Relaxed structures from a DFT study of SiH2(NHtBu)2 adsorbed on fluorinated monoclinic HfO2(-111), with 18.3 F per nm²

They can include metastable forms and reference structures, such as a clean host or a free molecule. Learned potentials proposed many of the starting structures, and made any amorphous part.

A slab (C8F48H22Hf36N2O48Si), relaxed in r2SCAN+rVV10 with the first 48 atoms held:
165
Lattice="11.8704 0 0 -4.9449 11.0328 0 0 0 35" pbc="T T F"
F 9.338 1.95 5.002
F 3.736 5.632 5
F -1.868 9.308 5
F 0.893 5.012 5.549
F 6.496 1.331 5.55
F 7.156 8.689 5.55
F 2.478 2.905 5.79
F 8.741 6.584 5.793
F 3.136 10.257 5.793
F -0.059 2.375 5.91
F 6.208 6.051 5.912
F 0.603 9.726 5.913
F 7.902 3.656 6.112
F 2.297 7.333 6.113
F -3.308 11.009 6.113
F 10.588 0.273 6.436
F 4.982 3.952 6.436
F -0.624 7.63 6.437
O 4.238 0.622 6.831
Hf 9.644 2.478 6.787
O -1.368 4.301 6.831
Hf 4.039 6.155 6.787
O 4.898 7.978 6.832
Hf -1.566 9.832 6.787
Hf 6.326 0.195 7.047
Hf 0.721 3.875 7.045
Hf 6.986 7.552 7.046
Hf 3.796 2.488 7.232
Hf -1.809 6.166 7.234
Hf 4.457 9.844 7.234
F 8.348 0.873 7.5
F 2.743 4.551 7.499
F -2.862 8.229 7.502
Hf 0.484 0.349 7.714
Hf 6.749 4.027 7.713
Hf 1.143 7.705 7.713
F 1.806 2.053 7.871
O 5.873 2.157 7.941
F 8.072 5.729 7.873
O 0.267 5.835 7.941
F 2.467 9.407 7.875
O 6.533 9.512 7.942
O -0.677 2.062 8.205
O 5.588 5.74 8.205
O -0.017 9.419 8.206
O 8.494 3.226 8.455
O 2.889 6.904 8.455
O -2.716 10.583 8.455
O 3.81 2.911 9.181
O -1.792 6.587 9.175
O 4.474 10.275 9.166
O 6.597 0.206 9.484
O 1.007 3.886 9.507
O 7.265 7.557 9.481
O 0.212 0.254 9.817
O 6.474 3.93 9.819
O 0.876 7.601 9.818
Hf 5.496 1.979 10.113
Hf -0.114 5.659 10.113
Hf 6.168 9.325 10.085
O 4.864 7.778 10.248
O 4.211 0.416 10.284
Hf -0.284 2.322 10.306
O -1.4 4.1 10.263
Hf 5.977 5.994 10.294
Hf 0.366 9.666 10.288
O 9.643 1.686 10.55
Hf 8.531 3.47 10.512
O 4.025 5.362 10.541
Hf 2.932 7.152 10.496
O -1.583 9.04 10.511
Hf -2.685 10.82 10.509
Hf 8.35 0.13 10.706
Hf 2.762 3.788 10.741
Hf -2.847 7.482 10.728
O 1.767 1.843 11.002
O 8.033 5.527 10.978
O 2.418 9.208 10.981
O 7.254 1.905 11.334
O -3.973 9.254 11.335
O 1.643 5.581 11.37
O 5.084 10.202 11.627
O 4.421 2.838 11.679
O -1.15 6.559 11.66
O 6.019 6.298 12.332
O 0.376 9.855 12.349
O -0.222 2.643 12.353
O 8.889 3.719 12.616
O 3.272 7.396 12.599
O -2.337 11.019 12.591
O 3.029 10.966 12.841
F 0.133 0.087 12.916
O 2.385 3.6 12.914
F 6.428 3.761 12.922
O -3.243 7.311 12.862
Hf 1.494 1.743 13.091
Hf 7.743 5.456 13.06
Hf 2.135 9.117 13.076
F 0.82 7.371 13.166
F 5.561 1.175 13.307
F 6.149 8.601 13.323
F -0.114 5.007 13.441
Hf 2.029 5.591 13.606
Hf 5.083 10.644 13.564
Hf 7.576 1.911 13.724
Hf 4.495 3.282 13.671
Hf -1.221 6.988 13.669
Hf -3.688 9.306 13.716
O 4.07 5.189 13.818
O 9.669 1.5 13.873
Hf -1.393 3.347 14.046
Hf 4.868 7.023 14.05
O -1.636 8.889 13.965
Hf -0.744 10.671 14.023
F 3.321 1.693 14.253
F -2.423 5.473 14.38
F 3.907 9.158 14.369
F 0.352 2.169 14.691
F 6.588 5.802 14.68
F 1.025 9.563 14.693
F 8.411 3.323 14.949
F 2.77 7.022 14.905
F -2.975 10.817 14.886
F 5.966 2.786 14.976
F 6.388 10.263 15.019
F 7.522 0.726 15.224
F 1.622 4.694 15.232
F 8.006 8.164 15.226
F -0.299 6.806 15.336
H 3.756 3.566 15.593
F 4.479 0.132 15.842
F -1.075 3.815 15.855
F 5.185 7.481 15.854
H 1.384 2.901 16.619
H 6.932 4.157 16.825
H 0.178 0.656 16.991
Si 3.562 3.38 17.135
N 2.125 2.481 17.167
H 5.025 1.631 17.536
H 7.441 1.822 17.571
H 3.54 4.798 17.564
H -2.463 10.886 17.605
H -0.471 2.153 17.693
N 4.889 2.595 17.808
C 6.593 4.41 17.828
H 5.841 5.199 17.756
C 0.149 1.275 17.889
C 1.563 1.688 18.293
H 7.442 4.816 18.381
C 2.403 0.434 18.525
C 6.046 3.168 18.538
C 7.13 2.095 18.582
H 11.554 0.697 18.689
H 3.408 0.689 18.863
H 6.764 1.196 19.087
H 8.003 2.458 19.125
H -3.008 10.845 19.293
H 0.913 3.431 19.411
C 1.514 2.533 19.569
H 2.521 2.837 19.867
H 4.821 4.29 19.933
C 5.609 3.534 19.958
H 1.079 1.966 20.396
H 5.224 2.654 20.476
H 6.447 3.937 20.53

A slab (C8F48H22Hf36N2O48Si), relaxed in r2SCAN+rVV10 with the first 48 atoms held:
165
Lattice="11.8704 0 0 -4.9449 11.0328 0 0 0 35" pbc="T T F"
F 9.338 1.95 5.002
F 3.736 5.632 5
F -1.868 9.308 5
F 0.893 5.012 5.549
F 6.496 1.331 5.55
F 7.156 8.689 5.55
F 2.478 2.905 5.79
F 8.741 6.584 5.793
F 3.136 10.257 5.793
F -0.059 2.375 5.91
F 6.208 6.051 5.912
F 0.603 9.726 5.913
F 7.902 3.656 6.112
F 2.297 7.333 6.113
F -3.308 11.009 6.113
F 10.588 0.273 6.436
F 4.982 3.952 6.436
F -0.624 7.63 6.437
O 4.238 0.622 6.831
Hf 9.644 2.478 6.787
O -1.368 4.301 6.831
Hf 4.039 6.155 6.787
O 4.898 7.978 6.832
Hf -1.566 9.832 6.787
Hf 6.326 0.195 7.047
Hf 0.721 3.875 7.045
Hf 6.986 7.552 7.046
Hf 3.796 2.488 7.232
Hf -1.809 6.166 7.234
Hf 4.457 9.844 7.234
F 8.348 0.873 7.5
F 2.743 4.551 7.499
F -2.862 8.229 7.502
Hf 0.484 0.349 7.714
Hf 6.749 4.027 7.713
Hf 1.143 7.705 7.713
F 1.806 2.053 7.871
O 5.873 2.157 7.941
F 8.072 5.729 7.873
O 0.267 5.835 7.941
F 2.467 9.407 7.875
O 6.533 9.512 7.942
O -0.677 2.062 8.205
O 5.588 5.74 8.205
O -0.017 9.419 8.206
O 8.494 3.226 8.455
O 2.889 6.904 8.455
O -2.716 10.583 8.455
O 3.815 2.905 9.172
O -1.79 6.608 9.163
O 4.466 10.261 9.188
O 6.619 0.198 9.518
O 0.998 3.887 9.48
O 7.26 7.566 9.489
O 0.209 0.256 9.819
O 6.482 3.919 9.817
O 0.876 7.615 9.819
Hf 5.496 1.976 10.116
Hf -0.114 5.655 10.093
Hf 6.163 9.339 10.115
O -1.41 4.096 10.224
O 4.211 0.422 10.268
Hf -0.291 2.322 10.293
Hf 5.975 5.989 10.275
O 4.875 7.775 10.287
Hf 0.384 9.675 10.328
Hf 8.54 3.463 10.492
O 4.019 5.367 10.504
Hf 2.923 7.155 10.5
Hf -2.675 10.833 10.513
O 9.63 1.674 10.554
O -1.562 9.047 10.56
Hf 2.763 3.805 10.711
Hf -2.849 7.489 10.712
Hf 8.364 0.089 10.762
O 1.76 1.862 10.971
O 8.03 5.525 10.965
O 2.431 9.186 11.046
O 1.627 5.584 11.334
O -3.951 9.276 11.338
O 7.248 1.888 11.381
O -1.202 6.5 11.632
O 4.463 2.89 11.655
O 5.089 10.191 11.688
O -0.237 2.681 12.329
O 5.987 6.157 12.329
O 0.453 10.004 12.372
O 2.621 0.082 12.608
O 8.877 3.702 12.589
O 3.269 7.307 12.591
O -3.258 7.3 12.838
F 0.15 0.12 12.928
O 2.376 3.649 12.851
F 0.732 7.436 12.933
Hf 7.755 5.431 13.048
O 3.053 10.932 12.96
Hf 1.476 1.806 13.056
F 6.432 3.701 13.188
Hf 2.129 9.063 13.167
F 6.246 8.543 13.31
F 5.486 1.355 13.448
F -0.111 5.009 13.42
Hf 7.652 1.916 13.597
Hf 1.961 5.667 13.602
Hf -1.237 7.006 13.607
Hf 4.388 3.333 13.668
Hf -3.629 9.307 13.712
Hf 5.148 10.646 13.676
O 9.695 1.523 13.829
O -1.566 8.919 13.817
O 3.967 5.242 13.959
Hf 4.91 6.994 13.983
Hf -1.394 3.375 14.063
Hf -0.738 10.743 14.06
F 4.027 9.005 14.257
F 3.176 1.832 14.379
F -2.397 5.463 14.351
F 0.337 2.194 14.676
F 6.678 5.952 14.672
F 0.988 9.607 14.726
F 2.355 7.314 14.771
F 8.38 3.348 14.901
F -2.82 10.735 14.937
F 6.622 10.166 14.988
F 7.205 1.084 15.243
F 1.704 4.664 15.201
F -0.21 6.795 15.216
F 8.213 8.126 15.217
F 5.267 3.172 15.356
H 4.39 10.903 15.608
F 4.486 0.184 15.875
F -1.119 3.811 15.879
F 4.905 7.217 15.859
H 2.113 10.728 16.742
H 0.702 0.986 16.852
H 5.249 9.261 17.14
Si 4.41 10.458 17.104
H 1.322 7.882 17.186
N 2.755 10.155 17.273
H 0.223 9.26 17.352
H 0.131 2.513 17.541
C 0.524 1.525 17.784
C 0.948 8.636 17.879
N 10.091 0.648 18.017
H 7.269 9.856 17.994
H 9.597 1.53 18.069
H 1.485 1.648 18.29
C 2.094 9.492 18.416
H 3.518 7.853 18.458
C 11.421 0.741 18.665
H 0.43 8.133 18.699
H 5.791 0.174 18.854
C 7.045 10.382 18.924
C 3.106 8.605 19.134
C 1.55 10.554 19.375
H 3.929 9.196 19.547
H 6.355 9.771 19.511
H -3.893 10.478 19.483
H 7.309 0.136 19.766
H -1.068 2.464 19.829
C -0.65 1.468 19.995
H 2.623 8.093 19.968
H 1.028 10.091 20.216
H 0.303 1.588 20.513
H 10.539 0.91 20.639

A slab (C8F48H22Hf36N2O48Si), relaxed in r2SCAN+rVV10 with the first 48 atoms held:
165
Lattice="11.8704 0 0 -4.9449 11.0328 0 0 0 35" pbc="T T F"
F 9.338 1.95 5.002
F 3.736 5.632 5
F -1.868 9.308 5
F 0.893 5.012 5.549
F 6.496 1.331 5.55
F 7.156 8.689 5.55
F 2.478 2.905 5.79
F 8.741 6.584 5.793
F 3.136 10.257 5.793
F -0.059 2.375 5.91
F 6.208 6.051 5.912
F 0.603 9.726 5.913
F 7.902 3.656 6.112
F 2.297 7.333 6.113
F -3.308 11.009 6.113
F 10.588 0.273 6.436
F 4.982 3.952 6.436
F -0.624 7.63 6.437
O 4.238 0.622 6.831
Hf 9.644 2.478 6.787
O -1.368 4.301 6.831
Hf 4.039 6.155 6.787
O 4.898 7.978 6.832
Hf -1.566 9.832 6.787
Hf 6.326 0.195 7.047
Hf 0.721 3.875 7.045
Hf 6.986 7.552 7.046
Hf 3.796 2.488 7.232
Hf -1.809 6.166 7.234
Hf 4.457 9.844 7.234
F 8.348 0.873 7.5
F 2.743 4.551 7.499
F -2.862 8.229 7.502
Hf 0.484 0.349 7.714
Hf 6.749 4.027 7.713
Hf 1.143 7.705 7.713
F 1.806 2.053 7.871
O 5.873 2.157 7.941
F 8.072 5.729 7.873
O 0.267 5.835 7.941
F 2.467 9.407 7.875
O 6.533 9.512 7.942
O -0.677 2.062 8.205
O 5.588 5.74 8.205
O -0.017 9.419 8.206
O 8.494 3.226 8.455
O 2.889 6.904 8.455
O -2.716 10.583 8.455
O 3.81 2.911 9.175
O -1.794 6.59 9.171
O 4.473 10.269 9.17
O 6.601 0.207 9.483
O 0.998 3.879 9.484
O 7.261 7.555 9.475
O 0.211 0.253 9.816
O 6.477 3.927 9.817
O 0.87 7.603 9.815
Hf 5.5 1.974 10.094
Hf -0.102 5.65 10.091
Hf 6.166 9.325 10.087
O 4.212 0.42 10.277
Hf -0.291 2.311 10.301
O -1.395 4.097 10.267
Hf 5.972 5.989 10.295
O 4.87 7.774 10.26
Hf 0.368 9.666 10.298
O 9.631 1.684 10.537
Hf 8.532 3.473 10.511
O 4.025 5.36 10.535
Hf 2.925 7.148 10.51
O -1.579 9.04 10.532
Hf -2.682 10.824 10.515
Hf 8.347 0.126 10.712
Hf 2.739 3.806 10.725
Hf -2.868 7.488 10.714
O 1.763 1.849 10.993
O 8.025 5.532 10.986
O 2.418 9.203 10.982
O 7.247 1.903 11.342
O 1.64 5.578 11.339
O -3.968 9.258 11.326
O -1.176 6.544 11.636
O 5.096 10.212 11.636
O 4.429 2.869 11.652
O 6.002 6.243 12.348
O -0.258 2.559 12.354
O 0.395 9.895 12.354
O 2.643 0.035 12.61
O 8.911 3.725 12.603
O 3.319 7.411 12.598
O 3.03 10.963 12.84
F 0.168 0.049 12.939
O 2.366 3.615 12.87
F 6.43 3.749 12.916
O -3.24 7.305 12.856
F 0.832 7.399 12.936
Hf 1.489 1.754 13.091
Hf 7.757 5.442 13.082
Hf 2.151 9.108 13.087
F 5.491 1.204 13.283
F -0.123 4.9 13.309
F 6.16 8.572 13.323
Hf 4.455 3.281 13.594
Hf -1.165 6.964 13.576
Hf 5.105 10.633 13.574
Hf 7.53 1.905 13.71
Hf 1.907 5.575 13.749
Hf -3.687 9.26 13.77
O 9.615 1.471 13.93
Hf -1.412 3.3 14.046
O 3.999 5.154 13.96
Hf 4.853 6.978 14.024
O -1.601 8.832 13.975
Hf -0.744 10.655 14.033
F 3.265 1.805 14.364
F -2.363 5.506 14.373
F 3.912 9.178 14.384
F 0.331 2.113 14.697
F 6.6 5.804 14.683
F 0.996 9.466 14.693
F 8.35 3.357 14.899
F 2.701 7.067 14.893
F -2.89 10.745 14.918
F 5.859 2.821 14.964
F 0.157 6.557 15.015
F 6.436 10.223 15.017
F 7.351 0.723 15.191
F 1.695 4.448 15.245
F 8.015 8.112 15.26
F 4.535 0.154 15.817
F -1.064 3.861 15.812
F 5.158 7.477 15.827
H 3.724 3.662 16.273
H 9.239 0.946 16.663
H 6.938 2.153 17.074
H 4.476 2.374 17.247
H 8.187 5.028 17.241
H 5.707 5.627 17.173
H 3.398 5.97 17.191
C 3.829 3.25 17.285
H 10.074 2.197 17.599
H 2.83 2.946 17.608
H 2.163 10.91 17.559
C 9.51 1.265 17.673
N 5.736 4.747 17.669
N 7.375 2.497 17.92
H 10.156 0.498 18.107
Si 7.3 4.2 18.117
C 4.422 4.337 18.19
C 3.498 5.553 18.196
C 8.24 1.466 18.514
H 2.5 5.28 18.545
C 7.446 0.158 18.559
H 3.897 6.333 18.847
H 3.115 10.377 18.953
H 6.566 0.27 19.195
H 7.698 4.476 19.521
H 5.217 2.918 19.628
C 4.552 3.785 19.609
C 8.644 1.859 19.932
H 9.274 2.75 19.939
H 3.576 3.473 19.986
H 4.955 4.546 20.279
H 9.208 1.044 20.389
H 7.764 2.059 20.545

The free adsorbate (C8H22N2Si), relaxed in r2SCAN+rVV10:
33
C8H22N2Si
Si -0.291 0.905 -1.15
H -0.153 1.351 -2.566
H -0.488 2.111 -0.305
C -2.132 -0.155 1.174
C -2.287 -0.907 -0.146
C -3.771 -1.054 -0.482
C -1.646 -2.294 -0.024
N -1.644 -0.135 -1.217
H -2.607 -0.712 1.983
H -1.077 -0.029 1.428
H -2.595 0.832 1.113
H -3.899 -1.576 -1.434
H -4.288 -1.63 0.287
H -4.243 -0.074 -0.562
H -2.136 -2.891 0.749
H -0.589 -2.196 0.232
H -1.722 -2.833 -0.971
H -1.985 -0.376 -2.135
C 2.821 1.873 -0.689
C 2.256 0.73 0.164
C 1.852 1.263 1.54
C 3.321 -0.35 0.335
N 1.085 0.111 -0.485
H 3.104 1.507 -1.677
H 2.076 2.662 -0.818
H 3.701 2.318 -0.218
H 1.061 2.01 1.453
H 1.486 0.448 2.166
H 2.705 1.73 2.038
H 3.638 -0.737 -0.637
H 2.931 -1.179 0.93
H 4.2 0.052 0.841
H 1.315 -0.774 -0.916
